Relaxed structures from a DFT study of the aqueous oxidation of the Ge-Si bond of GeH(SiH3)2-SiH3 (a cluster model of SiGe) by peracetic acid; 3 further explicit waters, one-step oxidation

They can include metastable forms and fragments. Learned potentials proposed many of the starting structures.

The reactants' complex (2 C, 1 Ge, 20 H, 6 O and 3 Si atoms, singlet), relaxed in B3LYP-D4 in a continuum of water:
32
pbc="F F F"
Si -3.322 0.199 0.472
Ge -1.115 0.991 0.01
Si -1.119 2.458 -1.876
Si -0.229 2.118 1.923
O 3.096 -0.514 1.341
O 1.815 -0.768 1.921
C 1.191 -1.847 1.399
C -0.093 -2.118 2.119
O 1.646 -2.495 0.478
O 2.668 0.931 -0.78
O 0.258 -2.657 -1.98
O 1.402 -0.301 -2.836
H -3.323 -0.676 1.673
H -4.237 1.343 0.724
H -3.853 -0.581 -0.678
H -0.234 -0.224 -0.33
H -1.604 1.756 -3.093
H -2.014 3.617 -1.615
H 0.25 2.975 -2.141
H -0.993 3.374 2.144
H 1.199 2.473 1.715
H -0.345 1.282 3.144
H 2.155 1.733 -0.596
H -0.87 -2.349 1.378
H 0.059 -3.008 2.752
H -0.4 -1.274 2.747
H 0.975 -1.15 -2.564
H 2.875 0.052 0.523
H -0.693 -2.546 -1.83
H 0.646 -2.723 -1.084
H 2.186 0.473 -1.519
H 2.024 -0.544 -3.539

The products' complex (2 C, 1 Ge, 20 H, 6 O and 3 Si atoms, singlet), relaxed in B3LYP-D4 in a continuum of water:
32
pbc="F F F"
Si 1.015 -1.59 2.219
Ge 1.06 -1.902 -0.16
Si 0.128 -3.983 -0.909
Si -0.034 0.059 -2.401
O -0.062 -0.625 -0.899
O 0.39 1.621 1.522
C 1.031 2.148 0.501
C 2.51 1.892 0.51
O 0.471 2.774 -0.4
O -2.545 -0.771 0.296
O -2.189 3.391 -0.715
O -2.197 1.688 1.46
H 1.309 -2.918 2.819
H 2.039 -0.622 2.673
H -0.34 -1.161 2.64
H 2.439 -1.613 -0.794
H -1.236 -4.133 -0.341
H 0.977 -5.112 -0.45
H 0.044 -3.997 -2.391
H -0.204 -0.985 -3.446
H -1.16 1.018 -2.484
H 1.254 0.752 -2.644
H -1.66 -0.766 -0.138
H 3.029 2.62 -0.126
H 2.68 0.882 0.101
H 2.908 1.91 1.533
H -2.407 0.79 1.1
H -2.509 -1.507 0.925
H -1.225 3.187 -0.656
H -2.487 2.942 -1.52
H -0.63 1.705 1.458
H -2.396 2.304 0.716

A reactant or product on its own (1 Ge, 10 H, 1 O and 3 Si atoms, singlet), relaxed in B3LYP-D4 in a continuum of water:
15
pbc="F F F"
Si 0.914 0.061 2.268
O 1.352 0.436 0.733
Ge 0.534 0.31 -0.91
Si 0.039 -2.016 -1.244
Si -1.36 1.784 -0.833
H 0.619 -1.391 2.399
H 2.038 0.415 3.169
H -0.3 0.817 2.677
H 1.63 0.817 -1.868
H -0.506 -2.212 -2.612
H -0.97 -2.456 -0.248
H 1.274 -2.825 -1.08
H -0.921 3.149 -0.446
H -2.004 1.829 -2.171
H -2.338 1.283 0.165
